Relaxed structures from a DFT study of As substituting for Si at the (011) twin boundary in C54 TiSi2

They can include metastable forms and reference structures, such as a clean host or a free molecule. Learned potentials proposed many of the starting structures, and made any amorphous part.

A slab (1 As, 127 Si and 64 Ti atoms), relaxed in r2SCAN with the first 40 atoms held:
192
Lattice="9.5577 5.9227 0 -9.5577 5.9227 0 0 0 36.36" pbc="T T F"
Si 0.636 0.672 14.702
Si -5.349 3.63 14.705
Si -0.57 3.63 14.705
Si 4.209 3.63 14.705
Si -4.143 6.595 14.702
Si 0.636 6.595 14.702
Si 5.415 6.595 14.702
Si -0.57 9.553 14.705
Si -2.964 2.669 15.547
Si 1.815 2.669 15.547
Si -6.527 5.633 15.548
Si -1.748 5.633 15.548
Si 3.031 5.633 15.548
Si 7.81 5.633 15.548
Si -2.964 8.592 15.547
Si 1.815 8.592 15.547
Ti -0.604 1.732 16.701
Ti -4.108 4.691 16.7
Ti 0.671 4.692 16.7
Ti 5.45 4.691 16.7
Ti -5.383 7.656 16.701
Ti -0.604 7.655 16.701
Ti 4.175 7.655 16.701
Ti 0.671 10.614 16.7
Si -2.963 2.673 17.856
Si 1.816 2.673 17.856
Si -6.526 5.635 17.856
Si -1.747 5.635 17.856
Si 3.032 5.635 17.856
Si 7.811 5.635 17.856
Si -2.963 8.596 17.856
Si 1.816 8.596 17.856
Si 0.637 0.671 18.694
Si -5.348 3.632 18.695
Si -0.569 3.632 18.695
Si 4.21 3.632 18.695
Si -4.142 6.594 18.694
Si 0.637 6.594 18.694
Si 5.416 6.594 18.694
Si -0.569 9.555 18.695
Si -0.249 3.16 6.505
Si -0.104 9.001 6.547
As -4.19 8.113 6.755
Si 5.186 8.28 6.801
Si -5.334 4.762 6.886
Si -0.65 5.414 6.883
Si -0.676 11.274 6.91
Si 4.161 5.196 6.964
Ti -1.844 1.467 7.748
Ti -2.875 4.245 7.726
Ti 6.576 4.303 7.74
Ti 2.985 7.358 7.745
Ti 1.774 4.365 7.783
Ti -6.466 7.189 7.797
Ti -1.814 7.378 7.758
Ti 1.786 10.296 7.828
Si 4.185 3.399 8.631
Si -4.106 6.333 8.57
Si 5.403 6.418 8.646
Si 0.63 0.46 8.731
Si -5.354 3.371 8.838
Si -0.552 3.388 8.836
Si 0.641 6.368 8.759
Si -0.594 9.34 8.832
Si 1.821 2.422 9.676
Si -1.731 5.377 9.717
Si 3.034 5.413 9.723
Si 7.804 5.399 9.7
Si 1.795 8.367 9.739
Si -2.953 2.428 9.778
Si -6.523 5.369 9.787
Si -2.951 8.333 9.779
Ti -0.566 1.48 10.723
Ti 0.649 4.464 10.723
Ti 5.401 4.46 10.681
Ti -5.331 7.405 10.658
Ti -0.569 7.412 10.728
Ti 4.215 7.414 10.729
Ti 0.634 10.407 10.731
Ti -4.134 4.446 10.759
Si -1.747 3.529 11.692
Si 3.024 3.51 11.66
Si -7.724 6.512 11.676
Si -2.953 6.497 11.667
Si 1.832 6.505 11.669
Si 6.596 6.485 11.681
Si 3.015 9.436 11.702
Si -1.763 9.46 11.684
Si 0.627 2.522 12.72
Si -5.34 5.483 12.725
Si -0.55 5.483 12.722
Si 4.225 5.467 12.713
Si -4.164 8.443 12.7
Si 0.622 8.444 12.726
Si 5.407 8.432 12.731
Si -0.558 11.407 12.726
Ti -1.744 1.594 13.671
Ti -2.968 4.558 13.667
Ti 1.819 4.554 13.664
Ti 6.589 4.551 13.672
Ti -6.523 7.516 13.672
Ti -1.749 7.517 13.668
Ti 3.034 7.508 13.673
Ti 1.81 10.479 13.675
Ti -1.744 1.596 19.73
Ti -2.967 4.556 19.727
Ti 1.812 4.557 19.727
Ti 6.591 4.557 19.727
Ti -6.523 7.518 19.729
Ti -1.744 7.519 19.73
Ti 3.034 7.518 19.729
Ti 1.813 10.48 19.727
Si 0.624 2.53 20.683
Si -5.335 5.488 20.682
Si -0.556 5.488 20.681
Si 4.223 5.488 20.681
Si -4.156 8.453 20.684
Si 0.624 8.453 20.683
Si 5.402 8.453 20.684
Si -0.555 11.411 20.682
Si -1.757 3.542 21.725
Si 3.022 3.541 21.724
Si -7.737 6.498 21.721
Si -2.959 6.497 21.721
Si 1.82 6.497 21.721
Si 6.599 6.497 21.721
Si -1.757 9.464 21.725
Si 3.022 9.464 21.725
Ti -0.563 1.498 22.678
Ti -4.153 4.461 22.681
Ti 0.625 4.461 22.681
Ti 5.404 4.461 22.681
Ti -5.342 7.421 22.679
Ti -0.563 7.421 22.678
Ti 4.216 7.421 22.679
Ti 0.626 10.383 22.681
Si -2.954 2.423 23.635
Si 1.824 2.423 23.634
Si -6.539 5.383 23.639
Si -1.76 5.383 23.639
Si 3.019 5.383 23.639
Si 7.797 5.383 23.639
Si -2.954 8.346 23.635
Si 1.824 8.346 23.634
Si 0.632 0.457 24.667
Si -5.336 3.438 24.684
Si -0.558 3.438 24.684
Si 4.221 3.438 24.684
Si -4.146 6.38 24.667
Si 0.632 6.38 24.667
Si 5.412 6.38 24.667
Si -0.558 9.36 24.684
Ti -1.744 1.411 25.631
Ti -6.523 7.333 25.63
Ti -1.744 7.333 25.631
Ti 3.035 7.333 25.63
Ti -2.956 4.34 25.655
Ti 1.823 4.34 25.654
Ti 6.602 4.34 25.654
Ti 1.823 10.263 25.654
Si 0.664 2.295 26.633
Si -5.356 5.306 26.633
Si -0.577 5.306 26.633
Si 4.202 5.306 26.632
Si -4.115 8.218 26.633
Si 0.664 8.218 26.633
Si 5.443 8.218 26.633
Si -0.577 11.228 26.633
Si -7.724 6.26 27.54
Si -2.945 6.26 27.54
Si 1.834 6.26 27.54
Si 6.612 6.26 27.54
Si -1.722 3.276 27.624
Si 3.057 3.276 27.624
Si -1.722 9.199 27.624
Si 3.057 9.199 27.624
Ti -0.565 1.226 28.611
Ti -4.159 4.275 28.557
Ti 0.62 4.275 28.557
Ti 5.398 4.275 28.557
Ti -5.344 7.149 28.611
Ti -0.565 7.149 28.611
Ti 4.214 7.149 28.611
Ti 0.62 10.198 28.557
Si -3.043 2.279 29.452
Si 1.736 2.278 29.452
Si -3.043 8.201 29.452
Si 1.736 8.201 29.452
Si -7.385 5.94 29.86
Si -2.607 5.94 29.86
Si 2.172 5.941 29.86
Si 6.951 5.94 29.86

A slab (128 Si and 64 Ti atoms), relaxed in r2SCAN with the first 40 atoms held:
192
Lattice="9.5577 5.9227 0 -9.5577 5.9227 0 0 0 36.36" pbc="T T F"
Si 0.636 0.672 14.702
Si -5.349 3.63 14.705
Si -0.57 3.63 14.705
Si 4.209 3.63 14.705
Si -4.143 6.595 14.702
Si 0.636 6.595 14.702
Si 5.415 6.595 14.702
Si -0.57 9.553 14.705
Si -2.964 2.669 15.547
Si 1.815 2.669 15.547
Si -6.527 5.633 15.548
Si -1.748 5.633 15.548
Si 3.031 5.633 15.548
Si 7.81 5.633 15.548
Si -2.964 8.592 15.547
Si 1.815 8.592 15.547
Ti -0.604 1.732 16.701
Ti -4.108 4.691 16.7
Ti 0.671 4.692 16.7
Ti 5.45 4.691 16.7
Ti -5.383 7.656 16.701
Ti -0.604 7.655 16.701
Ti 4.175 7.655 16.701
Ti 0.671 10.614 16.7
Si -2.963 2.673 17.856
Si 1.816 2.673 17.856
Si -6.526 5.635 17.856
Si -1.747 5.635 17.856
Si 3.032 5.635 17.856
Si 7.811 5.635 17.856
Si -2.963 8.596 17.856
Si 1.816 8.596 17.856
Si 0.637 0.671 18.694
Si -5.348 3.632 18.695
Si -0.569 3.632 18.695
Si 4.21 3.632 18.695
Si -4.142 6.594 18.694
Si 0.637 6.594 18.694
Si 5.416 6.594 18.694
Si -0.569 9.555 18.695
Si -0.224 3.159 6.517
Si -0.224 9.082 6.517
Si -4.358 8.256 6.82
Si 5.194 8.266 6.815
Si -5.335 4.92 6.91
Si 4.223 4.923 6.911
Si -0.661 5.417 6.883
Si -0.661 11.34 6.883
Ti -2.907 4.265 7.728
Ti 6.65 4.264 7.727
Ti -1.833 1.477 7.75
Ti 1.778 4.369 7.8
Ti -6.515 7.241 7.771
Ti 3.042 7.243 7.771
Ti -1.832 7.4 7.752
Ti 1.778 10.29 7.8
Si -4.134 6.364 8.584
Si 5.423 6.365 8.585
Si 0.63 0.448 8.75
Si -5.375 3.37 8.774
Si -0.568 3.404 8.84
Si 4.183 3.37 8.771
Si 0.63 6.37 8.752
Si -0.568 9.328 8.841
Si 1.81 2.432 9.699
Si -1.744 5.391 9.712
Si 7.813 5.392 9.711
Si 1.81 8.355 9.7
Si -2.967 2.427 9.764
Si -6.528 5.381 9.753
Si 3.029 5.381 9.753
Si -2.968 8.35 9.765
Ti -0.57 1.488 10.726
Ti -4.145 4.465 10.724
Ti 0.643 4.47 10.73
Ti 5.412 4.465 10.723
Ti -5.335 7.396 10.695
Ti -0.57 7.411 10.726
Ti 4.222 7.395 10.696
Ti 0.643 10.393 10.73
Si -1.762 3.534 11.684
Si 3.022 3.505 11.684
Si -7.726 6.506 11.674
Si -2.954 6.496 11.674
Si 1.831 6.506 11.674
Si 6.603 6.497 11.674
Si 3.022 9.428 11.685
Si -1.761 9.457 11.684
Si 0.625 2.519 12.723
Si -5.338 5.474 12.722
Si -0.556 5.482 12.725
Si 4.22 5.474 12.722
Si -4.159 8.44 12.713
Si 0.625 8.442 12.723
Si 5.399 8.44 12.714
Si -0.556 11.405 12.725
Ti -1.746 1.595 13.668
Ti -2.968 4.555 13.671
Ti 1.814 4.553 13.669
Ti 6.59 4.555 13.671
Ti -6.525 7.512 13.674
Ti -1.746 7.518 13.668
Ti 3.033 7.511 13.674
Ti 1.815 10.476 13.669
Ti -1.744 1.596 19.73
Ti -2.967 4.557 19.727
Ti 1.813 4.557 19.727
Ti 6.591 4.557 19.727
Ti -6.523 7.518 19.729
Ti -1.744 7.518 19.73
Ti 3.034 7.518 19.729
Ti 1.813 10.479 19.727
Si 0.624 2.53 20.683
Si -5.335 5.488 20.682
Si -0.555 5.488 20.682
Si 4.223 5.488 20.682
Si -4.156 8.452 20.684
Si 0.624 8.452 20.683
Si 5.402 8.452 20.684
Si -0.555 11.411 20.682
Si -1.756 3.541 21.725
Si 3.023 3.541 21.724
Si -7.737 6.497 21.721
Si -2.958 6.497 21.721
Si 1.821 6.497 21.721
Si 6.599 6.497 21.721
Si -1.756 9.464 21.725
Si 3.023 9.464 21.724
Ti -0.562 1.498 22.678
Ti -4.153 4.46 22.68
Ti 0.626 4.46 22.681
Ti 5.405 4.46 22.68
Ti -5.341 7.421 22.678
Ti -0.562 7.421 22.678
Ti 4.216 7.421 22.678
Ti 0.626 10.383 22.681
Si -2.954 2.422 23.635
Si 1.825 2.422 23.634
Si -6.539 5.382 23.639
Si -1.76 5.382 23.639
Si 3.019 5.382 23.639
Si 7.798 5.382 23.639
Si -2.954 8.345 23.635
Si 1.825 8.345 23.634
Si 0.633 0.457 24.667
Si -5.336 3.437 24.684
Si -0.557 3.437 24.684
Si 4.222 3.437 24.684
Si -4.146 6.379 24.667
Si 0.633 6.379 24.667
Si 5.412 6.379 24.667
Si -0.557 9.36 24.684
Ti -1.743 1.41 25.631
Ti -6.522 7.332 25.63
Ti -1.743 7.333 25.631
Ti 3.036 7.332 25.63
Ti -2.956 4.34 25.654
Ti 1.823 4.34 25.654
Ti 6.602 4.34 25.654
Ti 1.823 10.262 25.654
Si 0.664 2.294 26.633
Si -5.356 5.305 26.632
Si -0.577 5.305 26.632
Si 4.202 5.305 26.632
Si -4.115 8.217 26.633
Si 0.664 8.217 26.633
Si 5.443 8.217 26.633
Si -0.577 11.228 26.632
Si -7.724 6.259 27.54
Si -2.945 6.259 27.54
Si 1.834 6.259 27.54
Si 6.613 6.259 27.54
Si -1.722 3.275 27.624
Si 3.057 3.275 27.623
Si -1.722 9.198 27.624
Si 3.057 9.198 27.623
Ti -0.564 1.225 28.611
Ti -4.159 4.274 28.557
Ti 0.62 4.274 28.557
Ti 5.399 4.274 28.557
Ti -5.343 7.148 28.611
Ti -0.564 7.148 28.611
Ti 4.214 7.148 28.611
Ti 0.62 10.197 28.557
Si -3.042 2.278 29.452
Si 1.737 2.278 29.452
Si -3.042 8.201 29.452
Si 1.737 8.201 29.452
Si -7.386 5.94 29.86
Si -2.607 5.94 29.86
Si 2.172 5.94 29.86
Si 6.951 5.94 29.86
